Relaxed surfaces of Nd5Co2O12 (C2/m)

Miller indices refer to the conventional cell with roughly a = 12.6 Å, b = 5.9 Å, c = 7.5 Å, beta = 107.1°. A slab's termination, or an adsorbate's site, needn't be the most stable one. Unless it was free, the lattice is the bulk crystal's, which may come from another functional.

A (11-2) slab (8 Co, 20 Nd and 48 O atoms, net moment 2.2 μB), relaxed in r2SCAN with the first 36 atoms held:
76
Lattice="6.9298 0 0 0.0423 12.0633 0 0 0 27.036" pbc="T T F"
O 4.419 4.024 11.13
O 1.279 5.841 11.146
O 4.757 11.915 11.137
Co 2.9 5.018 11.186
O 0.998 10.055 11.162
O 1.914 3.336 11.415
Nd 0.325 7.901 11.883
Nd 3.258 10.212 11.876
Nd 6.964 12.056 11.931
Nd 3.691 1.823 11.985
Nd 6.646 4.152 11.989
O 5.067 8.743 12.486
O 2.21 0.115 12.745
O 5.948 2.002 12.706
O 5.734 6.208 12.733
Co 4.102 7.092 12.719
O 2.518 8.055 12.76
O 3.189 5.488 12.962
O 6.29 10.885 14.074
O 3.446 2.279 14.319
O 0.275 4.139 14.294
O 6.909 8.311 14.287
Co 5.39 9.306 14.343
O 3.769 10.129 14.303
O 4.404 7.624 14.572
Nd 2.773 0.125 15.04
Nd 5.705 2.437 15.033
Nd 2.482 4.28 15.089
Nd 6.181 6.11 15.142
Nd 2.206 8.439 15.146
O 0.585 0.967 15.643
O 4.966 0.279 15.917
O 4.699 4.403 15.902
O 1.508 6.29 15.863
O 1.294 10.496 15.89
Co 6.592 11.379 15.876
O 5.817 1.554 7.938
O 1.342 2.359 7.931
O 1.913 11.876 7.935
O 5.414 5.723 8.062
O 2.169 7.62 8.078
Co 0.45 0.773 8.283
O 6.463 11.258 8.559
Nd 4.837 3.615 8.752
Nd 0.707 5.982 8.755
Nd 4.305 7.561 8.921
Nd 1.214 9.646 8.858
Nd 4.27 11.944 8.871
O 2.616 4.522 9.314
O 3.493 9.807 9.495
O 3.31 1.931 9.589
Co 1.657 2.847 9.598
O 0.022 3.79 9.644
O 6.619 7.918 9.588
O 0.75 1.242 9.96
O 3.797 6.601 10.932
O 5.689 9.787 16.112
O 1.72 3.015 16.985
O 2.454 0.512 17.413
Co 0.869 1.507 17.447
O 2.846 8.418 17.443
O 6.128 2.357 17.461
O 5.953 6.548 17.528
O 6.882 11.883 17.751
Nd 5.144 8.774 18.1
Nd 5.213 4.42 18.173
Nd 1.307 6.722 18.175
Nd 4.598 0.669 18.272
Nd 1.824 10.367 18.263
O 3.046 5.181 18.693
Co 2.101 3.614 18.852
O 0.358 8.729 18.94
O 4.051 10.626 18.949
O 1.167 1.978 19.124
O 3.628 2.737 19.066
O 0.598 4.501 19.072

A (11-2) slab (8 Co, 20 Nd and 48 O atoms, net moment 2.2 μB), relaxed in r2SCAN with the first 31 atoms held:
76
Lattice="6.9298 0 0 0.0423 12.0633 0 0 0 27.946" pbc="T T F"
O 6.29 10.885 12.029
O 0.275 4.139 12.249
O 6.909 8.311 12.243
O 3.446 2.279 12.275
Co 5.39 9.306 12.298
O 3.769 10.129 12.259
O 4.404 7.624 12.527
Nd 2.773 0.125 12.995
Nd 5.705 2.437 12.989
Nd 2.482 4.28 13.044
Nd 6.181 6.11 13.097
Nd 2.206 8.439 13.101
O 0.585 0.967 13.599
O 1.508 6.29 13.818
O 1.294 10.496 13.846
Co 6.592 11.379 13.832
O 4.966 0.279 13.872
O 4.699 4.403 13.857
O 5.678 9.776 14.074
O 1.808 3.109 15.187
O 2.427 0.536 15.4
O 6.216 2.353 15.416
O 5.936 6.567 15.432
O 2.765 8.427 15.406
Co 0.908 1.53 15.456
O 6.894 11.911 15.685
Nd 1.265 6.724 16.146
Nd 5.263 4.413 16.152
Nd 4.972 8.568 16.201
Nd 4.654 0.664 16.258
Nd 1.741 10.398 16.254
O 1.64 0.967 8.664
O 3.846 6.708 9.032
O 4.333 4.156 9.056
O 1.394 5.873 9.06
O 0.964 9.953 9.198
O 4.68 11.891 9.197
Co 2.939 5.097 9.458
Nd 3.198 10.296 9.808
Nd 6.867 11.971 9.839
Nd 3.564 1.839 9.9
Nd 0.398 7.91 9.865
O 2.028 3.635 9.967
Nd 6.715 4.136 9.988
O 5.098 8.801 10.434
O 5.904 2.07 10.604
O 5.777 6.22 10.703
Co 4.159 7.166 10.704
O 2.169 0.056 10.796
O 2.536 8.083 10.761
O 3.265 5.602 11.11
O 3.026 5.194 16.581
Co 2.098 3.573 16.928
O 3.769 2.705 17.072
O 0.478 4.601 17.11
O 0.296 8.672 17.13
O 3.987 10.58 17.056
O 1.18 1.965 17.217
O 4.238 7.317 18.19
Co 3.313 5.715 18.464
O 5.297 0.663 18.588
O 4.847 4.862 18.66
O 1.819 6.614 18.736
O 1.529 10.881 18.666
O 2.364 4.064 18.802
Nd 0.658 1.021 19.198
Nd 0.876 8.773 19.337
Nd 3.816 11.081 19.334
Nd 4.252 2.571 19.388
Nd 0.153 4.945 19.369
Co 4.76 8.123 19.742
O 6.147 7.101 20.049
O 5.678 9.646 19.976
O 2.796 0.983 20.116
O 6.481 2.889 20.085
O 3.208 8.826 20.113

A (310) slab (8 Co, 20 Nd and 48 O atoms, net moment 0.3 μB), relaxed in r2SCAN with the first 30 atoms held:
76
Lattice="7.4836 0 0 -1.8498 10.667 0 0 0 28.7397" pbc="T T F"
O 1.9 3.52 12.024
O 5.61 3.561 11.995
Nd 3.818 2.073 12.439
Nd -0.047 2.106 12.458
O 0.684 5.806 12.701
O 3.089 5.792 12.733
Nd 5.634 5.816 12.699
Nd 3.839 9.539 12.933
Nd -0.031 9.554 12.976
O 1.898 8.072 13.364
O 5.661 8.061 13.396
Co 1.893 4.606 13.527
O 5.619 1.134 13.662
O 1.903 1.168 13.672
O 0.67 3.381 14.372
O 3.129 3.351 14.367
O 1.883 5.605 15.091
O 5.673 5.648 15.058
Co 1.889 2.1 15.234
O 0.053 9.327 15.331
O 3.763 9.368 15.301
Nd 1.97 7.88 15.745
Nd 5.589 7.913 15.764
O 0.686 0.946 16.007
O 3.091 0.932 16.039
Nd 5.637 0.956 16.005
Nd 3.841 4.679 16.239
Nd -0.029 4.694 16.282
O 1.901 3.212 16.671
O 5.664 3.201 16.702
O 2.104 1.638 8.248
O 3.744 4.803 8.613
O 0.024 4.899 8.575
O 5.573 8.454 8.621
O 1.927 8.286 8.808
Co 3.341 0.934 9.136
Nd 3.863 6.99 9.136
Nd -0.113 7.094 9.124
Nd 7.456 0.001 9.431
O 2.973 10.58 9.406
Nd 1.823 3.79 9.509
O 0.457 10.165 9.542
Nd 5.673 3.902 9.608
O -0.077 2.263 10.061
O 3.841 2.34 10.051
Co 1.857 9.261 10.276
O 1.9 6.048 10.409
O 5.656 6.118 10.415
O 0.651 8.121 11.138
O 3.171 8.153 11.1
O 5.654 10.497 11.682
O 1.871 10.415 11.757
Co 1.894 6.905 11.936
Co 0.038 10.489 16.804
O 0.064 7.013 16.975
O 3.782 6.95 17.039
O -1.231 9.267 17.619
O 1.284 9.296 17.591
O 5.61 0.642 18.296
O 1.885 0.71 18.311
Co 0.08 8.151 18.455
O 3.856 4.496 18.638
O -0.047 4.414 18.661
Nd 5.597 2.858 19.095
Nd 1.967 2.97 19.223
O 1.482 7.253 19.195
O -1.035 6.838 19.329
Nd 3.823 6.76 19.281
Co 0.446 5.816 19.594
Nd 2.049 10.331 19.599
Nd 5.556 10.435 19.581
O 0.009 9.145 19.917
O 3.766 1.864 20.144
O 0.04 1.957 20.101
O 3.847 8.974 20.096
O 1.677 5.103 20.483

A (11-1) slab (12 Co, 30 Nd and 72 O atoms), relaxed in r2SCAN with the first 38 atoms held:
114
Lattice="8.7415 0 0 3.8765 13.3127 0 0 0 27.8114" pbc="T T F"
Nd 8.898 4.289 12.296
Nd 10.836 10.945 12.296
O 5.54 2.301 12.371
O 2.142 2.998 12.427
O 7.504 6.283 12.445
O 7.479 8.958 12.371
O 4.08 9.654 12.427
O 9.442 12.939 12.445
Co 6.815 0.958 12.764
Co 8.754 7.615 12.764
O 4.694 5.556 13.106
O 6.632 12.213 13.106
Nd 1.39 0.862 13.152
O 8.1 2.235 13.168
O 10.05 6.217 13.179
Nd 3.328 7.519 13.152
O 10.038 8.891 13.168
O 11.988 12.873 13.179
Nd 3.906 3.489 13.9
Nd 5.844 10.145 13.9
Nd 6.422 6.12 14.632
Nd 8.361 12.776 14.632
O 6.533 0.731 14.656
O 3.113 1.408 14.693
O 8.498 4.759 14.667
O 8.471 7.387 14.656
O 5.052 8.065 14.693
O 10.436 11.415 14.667
Co 9.771 5.981 15.108
Co 11.709 12.638 15.108
O 0.306 0.651 15.362
O 5.697 3.981 15.364
O 2.244 7.308 15.362
O 7.635 10.638 15.364
Nd 7.669 2.688 15.516
O 2.287 4.662 15.475
Nd 9.608 9.344 15.516
O 4.225 11.318 15.475
O 3.821 2.853 7.682
O 5.759 9.509 7.682
Nd 5.06 0.807 7.891
O 8.833 6.245 7.933
Nd 6.998 7.463 7.891
O 10.771 12.901 7.933
Co 4.769 4.11 8.391
O 3.552 5.28 8.368
O 6.09 5.352 8.388
Co 6.707 10.766 8.391
O 5.49 11.937 8.368
O 8.028 12.008 8.388
O 0.684 2.156 8.635
O 2.622 8.812 8.635
O 6.163 2.749 8.681
Nd 8.223 4.065 8.679
O 8.101 9.405 8.681
Nd 10.162 10.721 8.679
Nd 8.681 0.108 9.372
Nd 10.619 6.764 9.372
O 4.567 1.204 10.051
Nd 2.464 2.645 10.064
O 6.505 7.861 10.051
Nd 4.402 9.301 10.064
O 9.87 4.616 10.181
O 11.808 11.272 10.181
O 4.561 3.82 10.338
O 6.499 10.476 10.338
Co 5.875 2.497 10.615
Co 7.813 9.153 10.615
O 1.787 0.537 10.839
O 7.113 3.875 10.789
O 3.725 7.194 10.839
O 9.051 10.532 10.789
O 7.146 1.158 10.971
Nd 5.669 5.854 11.005
O 9.084 7.815 10.971
Nd 7.607 12.51 11.005
Nd 2.159 1.105 16.805
Nd 4.098 7.762 16.805
O 9.43 5.794 16.888
O 11.369 12.451 16.888
O 9.458 3.075 17.026
O 6.041 6.434 16.967
O 11.396 9.732 17.026
O 7.979 13.091 16.967
Co 1.962 4.448 17.234
Co 3.901 11.105 17.234
O 3.277 3.123 17.494
O 5.216 9.779 17.494
O 6.692 2.345 17.627
O 8.631 9.001 17.627
Nd 5.365 4.323 17.737
Nd 7.303 10.979 17.737
O 3.27 5.753 17.774
O 5.208 12.409 17.774
Nd 5.94 0.201 18.449
Nd 7.878 6.858 18.449
Nd 8.342 2.893 19.132
O 1.669 4.203 19.144
Nd 10.281 9.549 19.132
O 3.607 10.859 19.144
O 7.139 4.802 19.171
O 9.078 11.458 19.171
O 1.738 1.604 19.432
Co 3.067 2.838 19.442
O 3.676 8.261 19.432
Co 5.005 9.494 19.442
O 4.278 1.663 19.486
O 6.216 8.319 19.486
O 7.736 0.716 19.882
Nd 2.768 6.153 19.929
O 9.675 7.372 19.882
Nd 4.706 12.809 19.929
O 4.01 4.102 20.141
O 5.948 10.759 20.141
